Relaxed crystal structures

Hf2AlC (P63/mmc), relaxed in PBEsol:
{"group": "P6_3/mmc", "cell": {"a": 3.244, "c": 14.296}, "sites": [["Hf", "4f", "1/3", "2/3", 0.5867], ["Al", "2c", "1/3", "2/3", 0.25], ["C", "2a", 0, 0, 0]]}

Hf3C2N (P-3m1), relaxed in r2SCAN:
{"group": "P-3m1", "cell": {"a": 3.257, "c": 7.975}, "sites": [["Hf", "2d", "1/3", "2/3", 0.3288], ["Hf", "1a", 0, 0, 0], ["N", "1b", 0, 0, 0.5], ["C", "2d", "1/3", "2/3", 0.8281]]}

Hf3C2N (Immm), relaxed in r2SCAN:
{"group": "Immm", "cell": {"a": 3.255, "b": 4.598, "c": 9.771}, "sites": [["Hf", "2a", 0, 0, 0], ["Hf", "4i", 0, 0, 0.3317], ["C", "4j", 0.5, 0, 0.1669], ["N", "2d", 0.5, 0, 0.5]]}
